Relaxed structures from a DFT study of a Ge dangling bond (backed by three Ge) near the interface of Al2O3 on Ge(001)

They can include metastable forms and reference structures, such as a clean host or a free molecule. Learned potentials proposed many of the starting structures, and made any amorphous part.

A reaction's end (Al52Ge96H5O91, net moment 1 μB), relaxed in HSE06:
244
Lattice="11.3521 0 0 0 11.3521 0 0.9681 0.4424 29.8057" pbc="T T T"
O 8.554 8.743 0.069
Ge 2.102 2.014 0.498
Ge 4.405 4.264 0.462
Ge 5.027 10.567 0.47
Ge 7.451 1.425 0.748
Ge 7.472 7.476 0.833
Ge 1.137 6.625 0.874
Ge 9.884 9.715 0.886
Ge 10.595 5.017 0.962
Ge 3.299 0.296 1.863
Ge 0.286 3 1.885
Ge 5.944 2.96 1.933
Ge 3.115 5.755 1.978
Ge 5.845 8.806 2.017
Ge 0.244 8.522 2.131
Ge 8.784 0.073 2.22
Ge 8.776 5.919 2.228
Ge 1.762 10.142 3.281
Ge 10.285 1.575 3.42
Ge 1.732 4.316 3.442
Ge 7.299 4.403 3.428
Ge 4.48 7.264 3.376
Ge 4.587 1.592 3.48
Ge 7.335 10.019 3.575
Ge 10.184 7.287 3.687
Ge 0.351 0.147 4.813
Ge 8.773 2.966 4.811
Ge 5.912 5.856 4.832
Ge 3.061 8.664 4.799
Ge 5.946 0.147 4.912
Ge 3.131 2.957 4.899
Ge 0.304 5.755 4.886
Ge 8.758 8.687 5.033
Ge 1.72 1.538 6.311
Ge 7.383 1.568 6.3
Ge 4.526 4.423 6.28
Ge 10.196 4.365 6.267
Ge 1.689 7.234 6.278
Ge 7.332 7.209 6.337
Ge 4.501 10.052 6.257
Ge 10.246 10.134 6.302
Ge 8.808 0.164 7.721
Ge 0.261 2.963 7.693
Ge 5.94 2.99 7.69
Ge 3.103 5.814 7.699
Ge 8.793 5.785 7.699
Ge 0.257 8.642 7.691
Ge 5.916 8.662 7.704
Ge 3.127 11.46 7.711
Ge 4.54 1.548 9.127
Ge 10.215 1.57 9.142
Ge 1.682 4.391 9.12
Ge 7.382 4.375 9.11
Ge 4.511 7.238 9.109
Ge 10.191 7.221 9.134
Ge 1.683 10.055 9.095
Ge 7.366 10.073 9.117
Ge 3.061 2.922 10.529
Ge 8.78 2.966 10.549
Ge 5.966 5.825 10.472
Ge 3.075 8.639 10.508
Ge 8.76 8.638 10.546
Ge 11.652 11.492 10.508
Ge 5.986 0.16 10.558
Ge 11.627 5.809 10.558
Ge 4.538 4.388 11.82
Ge 4.488 10.075 11.88
Ge 10.209 10.11 11.89
Ge 1.661 1.515 12.024
Ge 7.417 1.56 12.028
Ge 10.228 4.343 11.963
Ge 7.326 7.207 11.968
Ge 1.676 7.27 11.985
Ge 5.914 3.044 13.311
Ge 3.152 5.769 13.256
Ge 8.802 5.77 13.331
Ge 5.842 8.66 13.306
Ge 11.605 8.768 13.362
Ge 3.12 11.425 13.397
Ge 8.93 11.506 13.421
Ge 11.521 2.856 13.468
Ge 1.776 4.306 14.64
Ge 7.326 10.087 14.6
Ge 4.631 1.493 14.721
Ge 10.167 7.302 14.681
Ge 7.437 4.31 14.786
Ge 4.456 7.194 14.754
Ge 1.639 10.146 14.926
Ge 10.114 1.601 15.158
Ge 11.746 5.885 15.829
Ge 6.433 0.499 15.975
Ge 6.243 6.047 15.988
Ge 8.534 8.572 16.019
Ge 3.086 2.786 16.098
Ge 2.772 8.349 16.156
Ge 7.946 2.455 16.362
Ge 0.568 0.425 16.562
O 7.434 7.244 16.669
O 1.483 7.06 16.816
H 11.031 5.213 17.017
O 1.757 1.897 17.084
O 6.371 3.131 17.385
O 9.091 9.489 17.366
H 5.912 11.493 17.354
O 3.582 9.095 17.477
O 3.566 3.535 17.642
O 5.773 5.836 17.719
O 8.706 2.327 18.052
O 11.712 10.987 18.082
O 6.48 9.157 18.202
Al 5.25 4.208 18.386
Al 6.605 7.343 18.519
Al 1.843 3.136 18.56
Al 0.978 6.747 18.566
Al 4.788 9.166 18.682
O 1.678 5.082 18.799
Al 7.048 2.403 18.965
O 11.414 3.053 18.976
Al 8.342 9.365 18.967
O 5.781 1.272 19.234
O 1.252 8.304 19.194
O 10.741 6.195 19.314
O 8.141 7.568 19.37
Al 11.695 9.767 19.368
Al 9.869 2.219 19.52
O 5.077 7.67 19.57
O 6.618 3.939 19.741
O 4.366 4.754 19.821
O 10.057 9.162 19.816
O 4.461 10.381 19.923
Al 11.203 4.574 20.014
O 7.715 10.647 20.04
O 2.486 3.009 20.222
Al 6.032 11.276 20.206
O 8.117 1.871 20.332
Al 2.706 4.923 20.31
Al 9.778 7.433 20.289
O 10.279 0.697 20.551
O 9.768 3.733 20.667
O 1.365 10.682 20.693
Al 5.618 4.415 21.12
O 2.966 6.574 21.052
Al 3.104 10.464 21.08
O 1.059 4.978 21.266
Al 4.537 7.488 21.251
Al 8.565 11.661 21.321
Al 11.636 0.432 21.642
Al 8.397 3.114 21.576
O 5.651 6.108 21.698
O 11.171 7.402 21.677
O 8.773 6.984 21.799
Al 2.748 2.382 21.856
Al 1.4 6.636 21.872
O 3.458 0.643 22.008
O 3.521 8.985 22.006
O 6.264 11.49 21.987
O 4.579 3.278 22.052
O 6.244 8.49 22.107
O 0.988 1.882 22.323
O 7.265 4.196 22.344
Al 7.074 6.959 22.274
O 8.827 1.67 22.554
O 8.508 10.337 22.655
Al 10.05 7.141 23.002
Al 4.913 0.582 23.051
Al 6.763 9.861 23.08
O 11.291 10.895 23.162
O 2.602 3.23 23.493
O 1.727 6.731 23.534
Al 4.32 3.437 23.794
Al 3.859 9.064 23.761
O 7.392 6.416 23.946
Al 9.77 10.243 23.927
O 5.124 10.367 23.869
Al 0.93 2.673 24.025
Al 7.097 4.563 24.093
O 10.407 5.811 24.148
O 10.018 8.465 24.155
O 4.856 1.812 24.304
Al 8.894 1.817 24.26
O 10.304 2.898 24.424
O 4.429 7.594 24.394
O 5.301 4.753 24.533
O 7.405 2.729 24.567
O 2.609 10.045 24.643
Al 1.059 10.921 24.575
Al 0.802 5.943 24.667
O 7.149 9.1 24.807
O 9.076 11.552 24.975
O 1.324 1.246 25.076
O 0.866 4.246 25.118
Al 9.921 4.451 25.233
Al 4.905 6.339 25.433
Al 7.643 7.455 25.357
O 8.178 4.685 25.643
O 11.26 10.037 25.599
Al 10.722 8.243 25.908
Al 5.22 1.45 26.042
O 12.046 6.995 26.082
Al 6.425 9.944 26.241
O 6.62 11.702 26.152
Al 7.373 3.185 26.314
O 9.059 7.599 26.382
Al 3.263 10.191 26.365
O 3.733 0.626 26.471
O 6.345 6.875 26.46
O 2.702 3.146 26.699
O 3.736 5.909 26.7
Al 8.413 11.604 26.683
Al 2.122 1.46 26.804
O 5.742 2.928 26.81
O 8.621 2.104 26.888
Al 0.947 3.864 26.873
O 10.489 4.388 26.934
O 4.881 9.619 26.926
O 2.742 8.566 26.974
Al 2.143 6.91 27.245
O 1.698 11.013 27.236
O 7.929 9.908 27.279
O 11.808 2.251 27.409
Al 11.316 10.471 27.449
Al 3.416 4.422 27.633
O 10.732 8.83 27.64
O 9.977 11.588 27.605
H 10.185 4.918 27.695
O 1.71 5.153 27.823
Al 10.126 1.99 27.887
Al 9.001 8.625 27.938
Al 6.399 6.836 28.277
Al 3.868 8.643 28.438
H 11.673 5.615 28.57
O 2.526 1.442 28.942
O 6.297 5.21 28.885
O 7.991 7.479 28.906
H 5.618 10.47 28.922
O 2.505 7.356 28.981
O 5.218 7.78 29.03
Al 2.144 11.093 29.017
O 10.867 5.658 29.125
O 3.961 3.873 29.287
O 11.787 10.762 29.298
O 9.598 2.539 29.443
O 3.321 9.977 29.428
O 7.32 0.747 29.713
